Relaxed structures: ZnO/Mg0.375Zn0.625O on ZnO(10−10)

Each layer is strained to the substrate's lattice, and an alloy is one quasirandom cell.

A superlattice of the two layers (Mg12O64Zn52), relaxed in r2SCAN:
128
Lattice="10.428 0 0 0 6.456 0 0 0 22.3854" pbc="T T T"
O 0.661 1.612 0.922
Zn 3.9 1.608 0.919
O 5.878 1.615 0.923
Zn 9.108 1.62 0.92
O 0.663 4.842 0.92
Zn 3.902 4.844 0.926
O 5.88 4.84 0.918
Zn 9.112 4.84 0.912
O 8.484 0 1.853
Zn 1.293 3.226 1.858
O 3.269 3.225 1.855
Zn 6.503 3.231 1.864
O 8.482 3.231 1.857
Zn 1.292 6.455 1.862
O 3.267 6.455 1.86
Zn 6.505 6.453 1.86
O 0.664 3.226 3.724
Zn 3.9 3.226 3.722
O 5.876 3.226 3.728
Zn 9.115 3.228 3.722
O 0.663 6.454 3.727
Zn 3.901 6.454 3.725
O 5.877 6.455 3.726
Zn 9.114 6.455 3.719
Zn 1.294 1.612 4.663
O 3.27 1.613 4.659
Zn 6.509 1.612 4.661
O 8.485 1.613 4.655
Zn 1.294 4.84 4.663
O 3.27 4.839 4.659
Zn 6.508 4.841 4.661
O 8.485 4.842 4.656
O 0.665 1.612 6.529
Zn 3.901 1.612 6.525
O 5.877 1.612 6.526
Zn 9.117 1.612 6.521
O 0.665 4.84 6.529
Zn 3.901 4.839 6.525
O 5.877 4.84 6.526
Zn 9.117 4.841 6.521
Zn 1.295 3.226 7.465
O 3.271 3.226 7.463
Zn 6.508 3.226 7.46
O 8.484 3.227 7.453
Zn 1.295 6.454 7.466
O 3.27 6.454 7.46
Zn 6.509 6.454 7.459
O 8.485 6.454 7.454
O 0.662 3.226 9.33
Zn 3.9 3.226 9.329
O 5.877 3.226 9.325
Zn 9.11 3.227 9.318
O 0.664 6.454 9.333
Zn 3.899 6.454 9.325
O 5.875 6.455 9.322
Zn 9.112 6.455 9.319
Zn 1.29 1.616 10.274
O 3.269 1.611 10.266
Zn 6.512 1.611 10.255
O 8.49 1.613 10.263
Zn 1.29 4.837 10.275
O 3.268 4.841 10.264
Zn 6.513 4.842 10.252
O 8.49 4.841 10.266
O 0.636 1.601 12.133
Zn 3.906 1.598 12.129
O 5.89 1.61 12.127
Mg 9.096 1.622 12.121
O 5.886 4.848 12.123
Mg 9.098 4.835 12.124
O 0.637 4.851 12.135
Zn 3.902 4.855 12.129
O 8.508 0.002 13.047
Zn 1.287 3.225 13.043
Mg 1.286 6.455 13.046
O 3.272 3.227 13.053
Zn 6.516 3.234 13.059
O 8.498 3.228 13.053
O 3.251 6.454 13.072
Zn 6.524 6.452 13.078
O 0.677 0.002 14.909
O 5.856 0.015 14.927
Zn 9.112 0.018 14.931
O 0.642 3.225 14.917
Zn 3.899 3.232 14.923
O 5.888 3.221 14.926
Mg 9.099 3.229 14.911
Mg 3.892 6.448 14.917
O 3.285 1.603 15.847
Mg 6.504 1.61 15.849
Zn 6.513 4.856 15.836
Zn 1.297 1.619 15.863
O 8.468 1.635 15.862
Zn 1.286 4.836 15.863
O 3.271 4.848 15.851
O 8.496 4.838 15.854
O 0.639 1.626 17.72
Zn 3.905 1.63 17.721
O 5.892 1.619 17.707
Mg 9.098 1.604 17.715
O 0.632 4.829 17.72
Zn 3.907 4.825 17.715
O 5.894 4.84 17.718
Mg 9.088 4.859 17.717
Mg 1.286 3.229 18.635
O 8.51 3.23 18.638
Zn 1.289 6.454 18.628
O 3.273 6.454 18.642
Zn 6.513 0.009 18.659
O 8.499 0.005 18.659
O 3.25 3.228 18.66
Zn 6.523 3.221 18.67
Zn 3.901 0.004 20.513
Mg 9.107 0.004 20.516
O 0.683 3.231 20.498
Mg 3.894 3.221 20.504
O 5.857 3.244 20.52
Zn 9.121 3.244 20.522
O 5.889 6.446 20.526
O 0.646 6.454 20.502
Zn 1.294 1.604 21.444
O 3.275 1.621 21.436
Zn 6.507 1.629 21.433
O 8.488 1.615 21.436
O 3.289 4.83 21.437
Zn 1.303 4.851 21.445
O 8.465 4.859 21.437
Mg 6.502 4.835 21.453
